Relaxed surfaces of GeSi7O16 (P3121)

Miller indices refer to the conventional cell with roughly a = 10.0 Å, c = 11.1 Å. A slab's termination, or an adsorbate's site, needn't be the most stable one. Unless it was free, the lattice is the bulk crystal's, which may come from another functional.

A (01-11) slab with H added as an adsorbate (6 Ge, 1 H, 96 O and 42 Si atoms, net moment 1 μB), relaxed in RPBE with the first 108 atoms held:
145
Lattice="10.2252 0 0 -5.1126 14.2657 0 0 0 27.0423" pbc="T T F"
O 3.998 5.707 5.688
O 1.564 12.838 5.674
O -2.387 13.745 6.036
O 0.437 6.675 6.093
O 5.309 9.265 6.844
O -1.648 11.284 6.837
Ge 3.767 0.729 6.927
O 2.796 2.222 6.895
O 5.912 4.029 6.855
Si 4.852 5.341 6.92
O 3.392 11.139 6.949
Si 2.37 12.482 6.941
O 5.409 1.373 6.978
O 7.878 2.169 6.951
Si 1.299 7.829 7.024
Si 6.365 8.095 7.039
O -2.329 8.508 7.047
O 2.815 8.471 7.024
O 0.41 9.223 6.999
Si 8.957 1.019 7.148
O 0.957 4.157 7.053
O 0.226 1.556 7.169
O 6.056 6.589 7.297
O 3.583 13.754 7.317
Si 0.353 5.632 7.428
Si -2.294 12.702 7.366
Si 6.34 2.624 7.493
Si 3.806 9.694 7.504
Si 1.398 2.685 7.581
Ge -1.144 9.773 7.558
O -1.345 13.759 8.235
O 1.247 6.746 8.29
O 4.087 5.204 8.399
O -1.001 5.326 8.357
O -3.576 12.336 8.361
O 1.545 12.369 8.39
O 6.533 2.793 9.133
O 4.121 9.771 9.129
O 1.511 2.648 9.207
O -1.155 9.848 9.317
Si -1.229 5.403 10.014
Si 3.877 5.363 9.994
Si -3.779 12.439 10.013
Si 1.315 12.503 9.986
O 8.635 1.174 10.299
O 2.746 6.503 10.337
O 7.841 6.51 10.336
O 0.178 13.633 10.323
O 3.429 1.24 10.435
O 0.885 8.42 10.39
O 5.985 8.356 10.431
O 5.305 13.553 10.359
Si 2.483 2.574 10.514
Ge 7.594 2.574 10.514
Si -0.081 9.735 10.55
Si 5.031 9.679 10.479
O 3.429 3.908 10.594
O 5.997 10.993 10.639
O 0.873 11.057 10.598
O 8.635 3.974 10.73
O 5.291 5.781 10.706
O 0.193 5.861 10.67
O -2.366 12.911 10.692
O 2.729 12.904 10.693
Si 6.427 6.91 11.043
Si 1.333 6.974 11.016
Si 3.884 14.01 11.015
Si -1.235 14.05 11.035
O 3.958 9.565 11.712
O 1.511 2.499 11.822
O 6.533 2.355 11.896
O -0.991 9.642 11.9
O 1.466 7.133 12.647
O 3.999 14.162 12.643
O 6.618 7.023 12.666
O -1.049 14.173 12.661
Si 1.31 2.58 13.439
Si 6.473 2.573 13.518
Si -1.198 9.752 13.514
Ge 3.872 9.754 13.458
O 3.347 5.649 13.741
O 0.229 3.771 13.755
O 5.458 3.817 13.845
O -2.286 10.938 13.847
O 2.745 11.062 13.79
O -4.292 12.746 13.8
O -1.697 5.619 13.895
O 0.799 1.144 14.019
Si 2.393 6.958 13.986
Si 7.583 6.958 13.986
O 0.799 12.772 13.952
Si -0.135 14.109 14.018
Si 4.977 14.074 13.954
O 7.939 2.978 14.125
O -1.697 8.298 14.076
O 5.458 10.099 14.127
O 5.933 1.171 14.171
O 2.745 2.855 14.182
O 3.347 8.267 14.231
O 0.229 10.146 14.216
Si -1.198 4.165 14.457
Ge 3.872 4.163 14.513
Si -3.753 11.343 14.453
Si 1.31 11.336 14.532
O 1.466 6.783 15.325
O 6.618 6.894 15.306
O -1.113 14.02 15.329
O 4.063 14.009 15.311
O -0.935 4.285 16.121
O -3.62 11.608 16.069
O 1.184 2.764 16.183
O 6.421 2.888 16.235
O 3.835 9.991 16.186
O 1.588 11.387 16.186
O 4.107 4.24 16.309
Si 1.35 6.9 16.941
Si 6.413 7.01 16.948
Si 3.869 14.131 16.939
Si -1.257 14.232 16.964
Si 0.394 3.947 17.063
Si 5.533 3.997 17.135
Si 2.963 11.12 17.073
O -1.507 9.946 17.25
Si 6.388 1.737 17.448
O 0.156 7.904 17.373
O 5.268 8.117 17.431
Si 3.777 8.825 17.393
O 0.2 0.377 17.525
O 5.315 0.516 17.458
O 2.707 1.044 17.495
O 7.846 0.956 17.464
Si 1.194 1.682 17.452
O 1.097 5.368 17.5
O 6.083 5.491 17.494
O 2.771 7.532 17.467
Ge -2.611 11.361 17.544
O 3.556 12.599 17.488
O -2.435 7.448 17.686
O -1.492 12.775 17.67
Si -1.232 8.503 17.998
O 0.478 2.907 18.412
O 3.064 10.039 18.39
O 5.717 2.948 18.466
O -1.154 8.627 19.637
H -0.356 9.032 20.008

A (01-11) slab with H added as an adsorbate (6 Ge, 1 H, 96 O and 42 Si atoms, net moment 1 μB), relaxed in RPBE with the first 108 atoms held:
145
Lattice="10.2252 0 0 -5.1126 14.2657 0 0 0 27.0423" pbc="T T F"
O -1.894 9.989 5.983
O 0.48 2.934 6.119
O 5.71 2.958 6.074
O 3.083 10.059 6.143
O -1.494 12.723 6.909
O 0.182 0.42 7.025
O 2.69 1.005 7.038
O 1.021 5.439 7.03
O 6.132 5.499 7.034
O -2.395 7.53 6.974
O 0.143 8.012 7.038
Si -1.324 8.767 7.035
O 5.294 0.512 7.066
O 7.824 0.955 7.082
Si 1.196 1.706 7.08
Si 6.37 1.74 7.088
O 2.737 7.57 7.081
O 5.25 8.1 7.106
Si 3.773 8.84 7.14
O 3.56 12.614 7.054
Si 5.547 4.013 7.403
Ge -2.147 11.154 7.402
Si 0.393 3.98 7.465
Si 2.971 11.133 7.46
Si 1.3 6.97 7.591
Si 6.412 7.022 7.605
Si 3.861 14.146 7.604
Si -1.263 14.218 7.581
O 4.126 4.276 8.233
O 1.229 2.811 8.332
O 6.41 2.886 8.306
O -1.353 9.819 8.329
O -0.936 4.273 8.422
O 3.837 10.001 8.354
O 1.59 11.395 8.352
O -3.58 11.541 8.423
O 1.466 6.783 9.217
O 6.618 6.894 9.236
O -1.113 14.02 9.213
O 4.063 14.009 9.232
Ge 3.872 4.163 10.029
Si 1.31 11.336 10.01
Si -1.198 4.165 10.085
Si -3.753 11.343 10.089
O 3.347 8.267 10.311
O 0.229 10.146 10.326
O 5.933 1.171 10.371
O 2.745 2.855 10.361
O 7.939 2.978 10.418
O 5.458 10.099 10.416
O 0.799 1.144 10.523
O -1.697 8.298 10.466
Si -0.135 14.109 10.524
O -1.697 5.619 10.647
Si 2.393 6.958 10.556
Si 7.583 6.958 10.556
O 0.799 12.772 10.59
Si 4.977 14.074 10.589
O 5.458 3.817 10.697
O -2.286 10.938 10.695
O -4.292 12.746 10.742
O 0.229 3.771 10.787
O 3.347 5.649 10.802
O 2.745 11.062 10.752
Si 6.473 2.573 11.024
Si -1.198 9.752 11.028
Si 1.31 2.58 11.103
Ge 3.872 9.754 11.084
O 6.618 7.023 11.877
O 1.466 7.133 11.896
O -1.049 14.173 11.881
O 3.999 14.162 11.9
O 6.533 2.355 12.646
O -0.991 9.642 12.643
O 1.511 2.499 12.72
O 3.958 9.565 12.83
Si 6.427 6.91 13.499
Si 1.333 6.974 13.526
Si 3.884 14.01 13.527
Si -1.235 14.05 13.508
O 8.635 3.974 13.812
O 5.291 5.781 13.837
O 2.729 12.904 13.849
O 3.429 3.908 13.948
O 0.193 5.861 13.872
O 5.997 10.993 13.903
O 0.873 11.057 13.944
O -2.366 12.911 13.851
Si 2.483 2.574 14.028
Ge 7.594 2.574 14.028
Si -0.081 9.735 13.993
O 3.429 1.24 14.107
O 5.985 8.356 14.111
Si 5.031 9.679 14.063
O 8.635 1.174 14.243
O 2.746 6.503 14.205
O 7.841 6.51 14.206
O 0.885 8.42 14.152
O 0.178 13.633 14.219
O 5.305 13.553 14.183
Si -1.229 5.403 14.528
Si 3.877 5.363 14.548
Si -3.779 12.439 14.53
Si 1.315 12.503 14.557
O -1.155 9.848 15.225
O 1.511 2.648 15.336
O 6.533 2.793 15.409
O 4.121 9.771 15.413
O 4.096 5.201 16.164
O -0.995 5.294 16.188
O 1.218 6.765 16.227
O -3.579 12.358 16.181
O 1.524 12.405 16.157
O -1.34 13.758 16.311
Si 6.365 2.59 17.038
Si 1.395 2.69 16.957
Ge -1.238 9.699 16.982
Si 0.353 5.648 17.102
Si 3.853 9.679 17.054
O 3.663 13.713 17.118
Si -2.289 12.677 17.174
Si 8.979 0.975 17.355
O 0.226 1.577 17.383
O -2.385 8.448 17.442
O 1.004 4.181 17.49
Si 4.992 5.344 17.537
O 5.898 6.694 17.464
Si 1.284 7.868 17.486
O 2.821 8.444 17.518
O 0.375 9.227 17.52
Ge 3.752 0.716 17.613
O 5.374 1.42 17.595
O 7.883 2.108 17.578
O 3.326 11.11 17.586
Si 2.397 12.493 17.574
O 2.79 2.233 17.67
O 5.998 4.035 17.673
O -1.649 11.266 17.691
O 5.298 9.33 17.759
Si 6.366 8.136 18.135
O 0.486 6.67 18.446
O -2.384 13.737 18.508
O 1.679 12.999 18.848
O 4.028 5.452 18.859
H 3.509 4.674 19.104

A (01-11) slab (6 Ge, 96 O and 42 Si atoms), relaxed in RPBE with the first 108 atoms held:
144
Lattice="10.2252 0 0 -5.1126 14.2657 0 0 0 27.0423" pbc="T T F"
O -1.894 9.989 5.983
O 0.48 2.934 6.119
O 5.71 2.958 6.074
O 3.083 10.059 6.143
O -1.494 12.723 6.909
O 0.182 0.42 7.025
O 2.69 1.005 7.038
O 1.021 5.439 7.03
O 6.132 5.499 7.034
O -2.395 7.53 6.974
O 0.143 8.012 7.038
Si -1.324 8.767 7.035
O 5.294 0.512 7.066
O 7.824 0.955 7.082
Si 1.196 1.706 7.08
Si 6.37 1.74 7.088
O 2.737 7.57 7.081
O 5.25 8.1 7.106
Si 3.773 8.84 7.14
O 3.56 12.614 7.054
Si 5.547 4.013 7.403
Ge -2.147 11.154 7.402
Si 0.393 3.98 7.465
Si 2.971 11.133 7.46
Si 1.3 6.97 7.591
Si 6.412 7.022 7.605
Si 3.861 14.146 7.604
Si -1.263 14.218 7.581
O 4.126 4.276 8.233
O 1.229 2.811 8.332
O 6.41 2.886 8.306
O -1.353 9.819 8.329
O -0.936 4.273 8.422
O 3.837 10.001 8.354
O 1.59 11.395 8.352
O -3.58 11.541 8.423
O 1.466 6.783 9.217
O 6.618 6.894 9.236
O -1.113 14.02 9.213
O 4.063 14.009 9.232
Ge 3.872 4.163 10.029
Si 1.31 11.336 10.01
Si -1.198 4.165 10.085
Si -3.753 11.343 10.089
O 3.347 8.267 10.311
O 0.229 10.146 10.326
O 5.933 1.171 10.371
O 2.745 2.855 10.361
O 7.939 2.978 10.418
O 5.458 10.099 10.416
O 0.799 1.144 10.523
O -1.697 8.298 10.466
Si -0.135 14.109 10.524
O -1.697 5.619 10.647
Si 2.393 6.958 10.556
Si 7.583 6.958 10.556
O 0.799 12.772 10.59
Si 4.977 14.074 10.589
O 5.458 3.817 10.697
O -2.286 10.938 10.695
O -4.292 12.746 10.742
O 0.229 3.771 10.787
O 3.347 5.649 10.802
O 2.745 11.062 10.752
Si 6.473 2.573 11.024
Si -1.198 9.752 11.028
Si 1.31 2.58 11.103
Ge 3.872 9.754 11.084
O 6.618 7.023 11.877
O 1.466 7.133 11.896
O -1.049 14.173 11.881
O 3.999 14.162 11.9
O 6.533 2.355 12.646
O -0.991 9.642 12.643
O 1.511 2.499 12.72
O 3.958 9.565 12.83
Si 6.427 6.91 13.499
Si 1.333 6.974 13.526
Si 3.884 14.01 13.527
Si -1.235 14.05 13.508
O 8.635 3.974 13.812
O 5.291 5.781 13.837
O 2.729 12.904 13.849
O 3.429 3.908 13.948
O 0.193 5.861 13.872
O 5.997 10.993 13.903
O 0.873 11.057 13.944
O -2.366 12.911 13.851
Si 2.483 2.574 14.028
Ge 7.594 2.574 14.028
Si -0.081 9.735 13.993
O 3.429 1.24 14.107
O 5.985 8.356 14.111
Si 5.031 9.679 14.063
O 8.635 1.174 14.243
O 2.746 6.503 14.205
O 7.841 6.51 14.206
O 0.885 8.42 14.152
O 0.178 13.633 14.219
O 5.305 13.553 14.183
Si -1.229 5.403 14.528
Si 3.877 5.363 14.548
Si -3.779 12.439 14.53
Si 1.315 12.503 14.557
O -1.155 9.848 15.225
O 1.511 2.648 15.336
O 6.533 2.793 15.409
O 4.121 9.771 15.413
O 4.087 5.204 16.143
O -1.001 5.326 16.185
O -3.573 12.335 16.181
O 1.544 12.368 16.153
O 1.244 6.749 16.252
O -1.346 13.763 16.307
Si 6.34 2.625 17.049
Si 1.396 2.685 16.961
Si 3.806 9.694 17.038
Ge -1.142 9.776 16.984
Si 0.352 5.633 17.114
O 6.063 6.591 17.229
Si -2.293 12.704 17.176
O 3.584 13.754 17.217
Si 8.957 1.019 17.391
O 0.226 1.555 17.371
O 0.956 4.158 17.489
Si 1.299 7.831 17.519
Si 6.366 8.096 17.499
O -2.328 8.513 17.496
O 2.814 8.472 17.518
O 0.411 9.226 17.545
Ge 3.766 0.732 17.617
O 5.408 1.376 17.567
O 2.795 2.223 17.648
O 7.878 2.168 17.591
Si 4.859 5.346 17.618
O 3.393 11.139 17.593
Si 2.372 12.483 17.599
O 5.915 4.031 17.687
O 5.308 9.264 17.698
O -1.642 11.288 17.706
O 0.438 6.676 18.45
O -2.385 13.746 18.507
O 4.015 5.724 18.854
O 1.57 12.845 18.867

A (01-11) slab (6 Ge, 96 O and 42 Si atoms), relaxed in r2SCAN with the first 64 atoms held:
144
Lattice="9.863 0 0 -4.9315 13.8237 0 0 0 26.661" pbc="T T F"
Si -1.129 4.027 11.246
Ge 3.776 4.042 11.21
Si -3.593 10.983 11.248
Si 1.304 10.99 11.188
O 5.673 1.111 11.346
O 3.186 7.971 11.284
O -1.671 8.006 11.423
O 0.75 1.065 11.458
O 2.788 2.661 11.546
O 0.346 9.728 11.52
O 7.769 2.766 11.585
O 5.383 9.666 11.566
Si -0.186 13.633 11.633
Si 2.255 6.702 11.663
Si 7.259 6.702 11.663
O -2.094 10.638 11.742
Si 4.746 13.595 11.694
O 0.346 3.677 11.807
O 5.383 3.738 11.761
O 2.788 10.743 11.781
O -1.671 5.398 11.904
O 0.75 12.339 11.869
O 3.186 5.433 12.043
O -4.19 12.293 11.98
Si 1.304 2.414 12.139
Si 6.27 2.421 12.079
Si -1.129 9.377 12.081
Ge 3.776 9.363 12.117
O 8.745 0.003 12.995
O 6.315 6.9 12.96
O 1.353 6.996 12.972
O -1.097 13.816 12.953
O 6.225 2.101 13.666
O 1.37 2.215 13.738
O -1.066 9.153 13.678
O 3.761 9.057 13.821
Si 1.315 6.727 14.573
Si 6.237 6.675 14.561
Si -1.164 13.583 14.556
Si 3.785 13.558 14.592
O 8.246 3.793 14.664
O 3.251 3.734 14.794
O 5.703 10.607 14.762
O 0.793 10.655 14.772
O 0.316 5.501 14.895
O 5.229 5.454 14.894
O 2.769 12.342 14.898
O -2.164 12.351 14.888
Si 2.32 2.429 15.021
Ge 7.242 2.429 15.021
Si -0.158 9.369 14.989
O -2.163 6.34 15.145
Si 4.774 9.313 15.054
O -4.616 13.181 15.148
O 0.297 13.228 15.149
O 3.251 1.125 15.249
O 2.768 6.331 15.155
O 5.724 8.027 15.271
O 0.771 8.075 15.281
O 8.246 1.065 15.379
Si -1.147 5.124 15.451
Si 3.768 5.099 15.487
Si -3.617 11.955 15.47
Si 1.306 12.007 15.482
O -1.956 9.661 7.234
O 5.42 2.831 7.313
O 0.373 2.81 7.38
O 2.894 9.717 7.392
O -1.507 12.379 8.003
O 0.933 5.325 8.131
O 5.885 5.368 8.105
O 7.657 1.025 8.232
O 2.706 1.101 8.196
O 0.252 7.901 8.194
O 3.424 12.256 8.158
Si 1.21 1.705 8.33
Si 6.193 1.716 8.307
O -2.183 7.267 8.346
O 5.169 7.955 8.254
Si -1.226 8.559 8.267
O 0.298 0.378 8.434
O 5.22 0.44 8.404
O 2.747 7.283 8.435
Si 3.683 8.596 8.369
Si 0.342 3.911 8.641
Si 5.322 3.931 8.571
Si 2.835 10.83 8.639
Ge -2.127 10.868 8.571
Si 1.259 6.773 8.789
Si 6.202 6.807 8.781
Si 3.739 13.711 8.809
Si -1.206 13.786 8.757
O 3.966 4.216 9.447
O 1.293 2.866 9.497
O 6.264 2.895 9.46
O -1.183 9.671 9.479
O 3.769 9.783 9.522
O 1.503 11.121 9.545
O -0.949 4.194 9.604
O -3.5 11.241 9.609
O 1.245 6.503 10.398
O 6.246 6.572 10.389
O -1.209 13.498 10.362
O 3.739 13.481 10.421
O -1.242 9.512 16.212
O 1.347 2.661 16.285
O 6.141 2.574 16.364
O 3.806 9.468 16.351
O 1.416 11.701 17.04
O -0.988 4.91 17.086
O 3.947 4.917 17.124
O -3.466 11.824 17.1
O 1.262 6.244 17.194
O 6.13 6.351 17.243
O -1.166 13.095 17.286
Si 1.36 2.439 17.879
Ge -1.254 9.214 17.939
Si 6.17 2.429 17.981
Si 3.68 9.25 17.965
O 3.392 13.1 17.978
Si 8.681 0.768 18.087
Si 0.297 5.236 18.061
Si 5.217 5.279 18.093
Si -2.211 12.113 18.118
O 0.323 1.195 18.161
O 7.719 1.985 18.341
O 0.38 8.771 18.283
O 2.8 2.001 18.409
Si 1.243 7.415 18.364
O 2.756 7.975 18.439
O 5.193 8.823 18.4
Ge 3.728 0.511 18.542
Si 6.068 7.473 18.464
Si 2.183 11.922 18.473
O 5.283 1.271 18.638
O 0.857 3.802 18.571
O 5.872 3.885 18.593
O -2.262 7.966 18.644
O 3.162 10.599 18.645
O -1.683 10.708 18.691
O 0.372 6.323 19.319
O 5.229 6.337 19.377
O -2.318 13.2 19.385
O 1.328 12.464 19.621

A (11-20) slab (9 Ge, 144 O and 63 Si atoms), relaxed in r2SCAN with the first 104 atoms held:
216
Lattice="10.869 0 0 0 17.0833 0 0 0 28.6945" pbc="T T F"
O 1.234 2.494 11.533
O 6.621 2.514 11.465
O 0.638 6.026 11.463
O 5.953 5.952 11.484
O 1.293 11.131 11.484
O 6.608 11.057 11.463
O 0.624 14.569 11.465
O 6.012 14.59 11.533
O 2.457 7.914 11.946
O 7.825 8.056 11.882
O 10.29 9.028 11.882
O 4.789 9.169 11.946
O 4.916 0.562 12.01
O 10.231 0.616 11.956
O 2.33 16.522 12.01
O 7.884 16.467 11.956
Si 0.034 1.981 12.498
Si 5.477 2.003 12.48
O 4.279 3.093 12.51
O 2.985 5.41 12.53
O 8.539 5.391 12.456
Si 1.811 6.526 12.463
Ge 7.246 6.541 12.472
Ge 0 10.542 12.472
Si 5.434 10.557 12.463
O 4.261 11.674 12.53
O 9.576 11.693 12.456
O 2.967 13.991 12.51
Si 1.769 15.08 12.48
Si 7.212 15.102 12.498
O 9.74 3.098 12.561
O 8.375 13.985 12.561
Si 3.657 4.258 13.441
Si 3.589 12.825 13.441
Si 9.1 4.262 13.469
Si 9.015 12.821 13.469
O 6.117 1.799 13.943
O 1.166 6.772 13.924
O 6.08 10.311 13.924
O 1.129 15.284 13.943
O 0.656 1.757 13.973
O 6.59 15.327 13.973
O 6.667 6.787 14.079
O 0.579 10.296 14.079
O 2.494 3.645 14.377
O 7.902 3.692 14.399
O 4.857 4.838 14.368
O 10.244 4.887 14.42
O 2.389 12.246 14.368
O 7.87 12.197 14.42
O 4.752 13.438 14.377
O 10.213 13.391 14.399
Si 1.854 2.276 14.932
Si 7.28 2.303 14.942
Si 0 6.28 14.933
O 4.202 7.273 14.921
O 3.044 9.81 14.921
Si 7.246 10.803 14.933
Si 5.392 14.807 14.932
Si 10.835 14.78 14.942
O 2.999 1.141 14.997
O 8.48 1.21 14.98
Si 5.434 6.223 14.966
O 9.703 7.4 15.011
O 8.412 9.683 15.011
Si 1.811 10.86 14.966
O 4.247 15.942 14.997
O 9.635 15.873 14.98
Si 3.623 0 15.947
Si 9.057 0 15.882
Ge 3.623 8.542 15.937
Si 9.057 8.542 15.955
O 6.608 2.516 16.395
O 1.293 2.59 16.415
O 0.624 6.028 16.396
O 6.621 11.056 16.396
O 5.953 14.494 16.415
O 0.638 14.568 16.395
O 6.012 6.048 16.464
O 1.234 11.035 16.464
O 10.29 0.486 16.813
O 7.825 16.597 16.813
O 4.789 0.627 16.878
O 7.884 7.926 16.888
O 2.33 7.98 16.941
O 4.916 9.103 16.941
O 10.231 9.158 16.888
O 2.457 16.456 16.878
Ge 0 2.001 17.404
Si 5.434 2.016 17.395
O 9.576 3.151 17.388
O 2.967 5.449 17.441
Si 1.769 6.539 17.412
Si 7.212 6.561 17.43
Si 0.034 10.523 17.43
Si 5.477 10.545 17.412
O 4.279 11.634 17.441
O 8.539 13.932 17.388
Si 1.811 15.068 17.395
Ge 7.246 15.082 17.404
O 4.261 3.132 17.462
O 8.375 5.444 17.493
O 9.74 11.639 17.493
O 2.985 13.951 17.462
O 0.222 9.67 6.36
O 5.568 9.706 6.396
O 1.347 16.188 6.706
Ge 10.538 1.389 7.289
O 8.874 0.083 7.537
Si 10.834 10.556 7.546
Si 5.375 10.689 7.517
O 4.305 11.905 7.532
O 2.884 5.35 7.595
O 2.659 8.131 7.559
O 8.293 8.205 7.573
O 9.736 11.745 7.627
O 9.63 2.99 7.651
O 8.436 5.416 7.75
O 8.585 14.165 7.78
O 3.165 14.387 7.816
Si 2.369 15.853 7.809
O 3.593 0.023 7.898
O 3.895 2.793 7.889
Si 2.149 6.766 7.935
Si 7.8 6.861 8.05
Ge 8.356 15.795 8.332
Si 3.768 13.071 8.529
Si 4.185 1.348 8.566
Si 8.937 4.082 8.559
Si 3.428 4.201 8.593
Si 9.263 12.931 8.603
O 0.893 6.436 8.874
O 6.233 10.739 8.892
O 6.514 6.641 8.996
O 0.767 10.613 8.953
O 0.584 1.524 9.086
O 5.708 1.424 9.176
O 7.574 3.442 9.229
O 6.844 15.664 9.23
O 5.122 13.533 9.326
O 10.581 13.611 9.283
O 1.518 15.721 9.303
O 2.183 3.741 9.525
O 4.627 4.832 9.481
O 2.695 12.345 9.538
O 9.948 4.689 9.721
O 8.193 12.341 9.68
Si 7.021 2.117 9.937
Si 0.255 14.971 9.945
O 3.15 1.371 10.012
Si 1.608 2.306 9.976
Si 5.34 6.201 10.004
Si 1.953 10.968 9.997
Si 7.367 10.97 10.022
Si 5.631 14.895 9.991
O 4.313 15.848 10.046
O 9.684 15.942 10.004
O 8.274 1.075 10.083
Si 10.707 6.081 10.054
O 9.576 7.269 10.088
O 4.214 7.367 10.088
O 3.026 9.756 10.097
O 8.479 9.781 10.077
Si 9.035 0.037 11.042
Si 9.05 8.55 10.951
Si 3.614 8.562 11.011
Ge 3.641 17.035 11.066
Si 3.665 4.34 18.436
Si 3.52 12.708 18.393
Si 9.164 12.829 18.429
Si 9.075 4.345 18.461
O 8.482 1 18.634
O 1.135 15.46 18.843
O 6.021 1.939 18.89
O 1.25 6.721 18.89
O 6.696 6.825 18.902
O 0.459 10.01 18.881
O 6.052 10.224 18.884
O 0.666 1.727 18.968
O 2.354 11.849 19.149
O 7.019 15.678 19.055
O 4.638 5.293 19.326
O 2.685 3.441 19.389
O 10.057 5.267 19.371
O 10.259 13.57 19.404
Si 7.515 1.997 19.512
O 8.091 3.502 19.494
O 8.12 12.047 19.491
O 4.457 13.35 19.529
Si 8.085 16.813 19.617
Si 10.732 15.064 19.857
O 9.453 16.003 19.886
Si 1.613 2.447 20.096
Si 0.282 6.266 20.104
Si 5.602 6.441 20.061
O 5.038 8.044 20.272
Si 5.382 9.599 20.273
Si 0.154 9.473 20.369
Si 8.059 10.727 20.393
O 10.793 7.882 20.588
O 7.48 0.814 20.718
O 2.284 0.941 20.719
O 9.483 10.127 20.714
O 4.038 10.406 20.651
Si 2.627 11.259 20.675
Ge 2.141 16.317 20.781
O 3.479 15.306 20.991
O 6.794 10.098 21.123
O 1.367 10.289 21.149
Si 4.129 13.709 21.135
O 0.799 3.234 21.225
O 0.678 15.429 21.231
O 0.971 5.453 21.303
O 6.143 5.915 21.427
O 2.893 12.623 21.516
O 5.367 13.701 22.051
